Relaxed structures: Immm Ti3B4(001) on P-6m2 WC(10-11)

7 cells of Ti3B4(001) on 6 of WC(10-11), with [100] along [1-210]; the film is strained by −0.2% and −4.2% in the plane and +0.4% along its normal. The learned potential PET-MAD placed the film on the substrate, for up to three pairs of terminations. DFT then relaxed up to 6 Å on each side of the interface, with the rest of the substrate held and the rest of the film rigid, and the same atoms of each slab alone.

The interface (56 B, 42 C, 42 Ti and 42 W atoms), relaxed in r2SCAN+rVV10:
182
Lattice="2.9049 0 0 0 22.7321 0 0 0 40.32" pbc="T T F"
C 2.902 2.945 7.443
C 1.45 6.734 7.443
C 2.902 10.522 7.443
C 1.45 14.311 7.443
C 2.902 18.1 7.443
C 1.45 21.888 7.443
W 1.454 1.397 7.729
W 0.002 5.185 7.729
W 1.454 8.974 7.729
W 0.002 12.763 7.729
W 1.454 16.551 7.729
W 0.002 20.34 7.729
C 2.904 0.858 9.285
C 1.452 4.646 9.285
C 2.904 8.435 9.285
C 1.452 12.224 9.285
C 2.904 16.012 9.285
C 1.452 19.801 9.285
W 2.904 3.023 9.578
W 1.452 6.812 9.578
W 2.904 10.601 9.578
W 1.452 14.389 9.578
W 2.904 18.178 9.578
W 1.452 21.967 9.578
C 1.451 2.513 11.181
C 2.904 6.301 11.181
C 1.451 10.09 11.181
C 2.904 13.879 11.181
C 1.451 17.667 11.181
C 2.904 21.456 11.181
W 0 0.902 11.485
W 1.453 4.69 11.485
W 0 8.479 11.485
W 1.453 12.268 11.485
W 0 16.056 11.485
W 1.453 19.845 11.485
C 1.453 0.393 13.064
C 0 4.182 13.064
C 1.453 7.971 13.064
C 0 11.759 13.064
C 1.453 15.548 13.064
C 0 19.337 13.064
W 1.453 2.566 13.377
W 0 6.355 13.377
W 1.453 10.143 13.377
W 0 13.932 13.377
W 1.453 17.721 13.377
W 0 21.509 13.377
C 1.451 13.446 14.94
C 2.899 17.221 14.935
C 1.448 20.992 14.932
C 2.898 2.048 14.953
C 1.456 5.846 14.981
C 0.006 9.647 14.965
W 1.448 0.428 15.246
W 0.001 11.842 15.25
W 1.449 15.622 15.236
W 2.895 19.384 15.234
W 2.904 4.226 15.278
W 1.463 8.028 15.282
C 1.457 3.694 16.837
C 1.472 11.386 16.828
C 2.886 15.143 16.796
C 1.446 18.874 16.791
C 2.888 22.622 16.794
C 0.004 7.532 16.852
W 1.465 13.555 17.128
W 2.869 17.285 17.124
W 1.455 21.006 17.115
W 2.882 2.032 17.151
W 1.48 5.876 17.239
W 0 9.788 17.167
C 0.106 13.128 18.737
C 1.31 16.811 18.733
C 0.1 20.475 18.715
C 1.35 1.479 18.75
C 1.405 9.364 18.794
C 0.111 5.378 18.903
W 2.774 7.711 18.924
W 1.584 3.628 18.974
W 1.617 11.549 19.001
W 2.694 15.234 18.992
W 1.605 18.906 18.994
W 2.682 22.564 18.974
Ti 0.662 17.044 20.844
Ti 0.732 1.189 20.895
Ti 0.579 10.158 20.913
Ti 0.643 13.565 20.865
Ti 0.589 20.488 20.868
Ti 0.478 4.288 21.139
Ti 0.694 7.069 21.193
B 2.039 11.922 21.608
B 2.135 15.323 21.565
B 2.05 18.756 21.57
B 2.121 22.146 21.618
B 2.054 2.644 21.853
B 2.108 8.708 21.864
B 2.05 5.675 22.082
B 0.603 12 22.547
B 0.663 15.358 22.516
B 0.61 18.736 22.523
B 0.656 22.085 22.555
B 0.606 2.569 22.722
B 0.647 8.794 22.733
B 0.602 5.669 22.899
Ti 2.083 13.729 23.431
Ti 2.093 17.044 23.412
Ti 2.074 20.365 23.433
Ti 2.087 0.889 23.515
Ti 2.073 10.465 23.523
Ti 2.06 4.069 23.681
Ti 2.079 7.278 23.69
B 0.639 15.402 24.323
B 0.62 18.691 24.325
B 0.619 12.132 24.356
B 0.636 21.96 24.356
B 0.618 2.44 24.471
B 0.627 8.916 24.48
B 0.618 5.678 24.576
B 2.074 12.154 25.296
B 2.087 15.414 25.261
B 2.075 18.684 25.262
B 2.084 21.942 25.293
B 2.074 2.432 25.399
B 2.078 8.928 25.408
B 2.073 5.678 25.486
Ti 0.625 0.808 26.089
Ti 0.625 4.056 26.089
Ti 0.625 7.303 26.089
Ti 0.625 10.55 26.089
Ti 0.625 13.798 26.089
Ti 0.625 17.045 26.089
Ti 0.625 20.293 26.089
Ti 2.077 2.432 27.879
Ti 2.077 5.679 27.879
Ti 2.077 8.927 27.879
Ti 2.077 12.174 27.879
Ti 2.077 15.421 27.879
Ti 2.077 18.669 27.879
Ti 2.077 21.916 27.879
B 0.624 0.809 28.597
B 0.624 4.057 28.597
B 0.624 7.304 28.597
B 0.624 10.552 28.597
B 0.624 13.799 28.597
B 0.624 17.046 28.597
B 0.624 20.294 28.597
B 2.076 0.809 29.517
B 2.076 4.056 29.517
B 2.076 7.304 29.517
B 2.076 10.551 29.517
B 2.076 13.799 29.517
B 2.076 17.046 29.517
B 2.076 20.293 29.517
Ti 0.623 2.433 30.416
Ti 0.623 5.68 30.416
Ti 0.623 8.928 30.416
Ti 0.623 12.175 30.416
Ti 0.623 15.422 30.416
Ti 0.623 18.67 30.416
Ti 0.623 21.917 30.416
B 2.075 0.808 31.288
B 2.075 4.056 31.288
B 2.075 7.303 31.288
B 2.075 10.551 31.288
B 2.075 13.798 31.288
B 2.075 17.045 31.288
B 2.075 20.293 31.288
B 0.623 0.809 32.207
B 0.623 4.056 32.207
B 0.623 7.304 32.207
B 0.623 10.551 32.207
B 0.623 13.799 32.207
B 0.623 17.046 32.207
B 0.623 20.294 32.207
Ti 2.075 2.435 32.903
Ti 2.075 5.682 32.903
Ti 2.075 8.93 32.903
Ti 2.075 12.177 32.903
Ti 2.075 15.425 32.903
Ti 2.075 18.672 32.903
Ti 2.075 21.919 32.903

The strained slab of Immm Ti3B4(001) alone (56 B and 42 Ti atoms), relaxed in r2SCAN+rVV10:
98
Lattice="2.9049 0 0 0 22.7321 0 0 0 25.6" pbc="T T F"
Ti 0.544 0.875 6.868
Ti 0.544 4.122 6.868
Ti 0.544 7.37 6.868
Ti 0.544 10.617 6.868
Ti 0.544 13.865 6.868
Ti 0.544 17.112 6.868
Ti 0.544 20.359 6.868
B 1.997 2.499 7.578
B 1.997 5.746 7.578
B 1.997 8.993 7.578
B 1.997 12.241 7.578
B 1.997 15.488 7.578
B 1.997 18.736 7.578
B 1.997 21.983 7.578
B 0.544 2.499 8.486
B 0.544 5.746 8.486
B 0.544 8.993 8.486
B 0.544 12.241 8.486
B 0.544 15.488 8.486
B 0.544 18.736 8.486
B 0.544 21.983 8.486
Ti 1.997 0.875 9.362
Ti 1.997 4.122 9.362
Ti 1.997 7.37 9.362
Ti 1.997 10.617 9.362
Ti 1.997 13.865 9.362
Ti 1.997 17.112 9.362
Ti 1.997 20.359 9.362
B 0.545 2.499 10.257
B 0.545 5.746 10.257
B 0.545 8.993 10.257
B 0.545 12.241 10.257
B 0.545 15.488 10.257
B 0.545 18.736 10.257
B 0.545 21.983 10.257
B 1.997 2.498 11.189
B 1.997 5.746 11.189
B 1.997 8.993 11.189
B 1.997 12.241 11.189
B 1.997 15.488 11.189
B 1.997 18.735 11.189
B 1.997 21.983 11.189
Ti 0.545 0.875 11.904
Ti 0.545 4.122 11.904
Ti 0.545 7.37 11.904
Ti 0.545 10.617 11.904
Ti 0.545 13.865 11.904
Ti 0.545 17.112 11.904
Ti 0.545 20.359 11.904
Ti 1.997 2.498 13.694
Ti 1.997 5.746 13.694
Ti 1.997 8.993 13.694
Ti 1.997 12.241 13.694
Ti 1.997 15.488 13.694
Ti 1.997 18.736 13.694
Ti 1.997 21.983 13.694
B 0.543 0.876 14.412
B 0.543 4.123 14.412
B 0.543 7.371 14.412
B 0.543 10.618 14.412
B 0.543 13.866 14.412
B 0.543 17.113 14.412
B 0.543 20.36 14.412
B 1.996 0.875 15.332
B 1.996 4.123 15.332
B 1.996 7.37 15.332
B 1.996 10.618 15.332
B 1.996 13.865 15.332
B 1.996 17.113 15.332
B 1.996 20.36 15.332
Ti 0.543 2.499 16.231
Ti 0.543 5.747 16.231
Ti 0.543 8.994 16.231
Ti 0.543 12.242 16.231
Ti 0.543 15.489 16.231
Ti 0.543 18.736 16.231
Ti 0.543 21.984 16.231
B 1.996 0.875 17.103
B 1.996 4.122 17.103
B 1.996 7.37 17.103
B 1.996 10.617 17.103
B 1.996 13.865 17.103
B 1.996 17.112 17.103
B 1.996 20.36 17.103
B 0.543 0.875 18.023
B 0.543 4.123 18.023
B 0.543 7.37 18.023
B 0.543 10.618 18.023
B 0.543 13.865 18.023
B 0.543 17.113 18.023
B 0.543 20.36 18.023
Ti 1.995 2.501 18.718
Ti 1.995 5.749 18.718
Ti 1.995 8.996 18.718
Ti 1.995 12.244 18.718
Ti 1.995 15.491 18.718
Ti 1.995 18.739 18.718
Ti 1.995 21.986 18.718
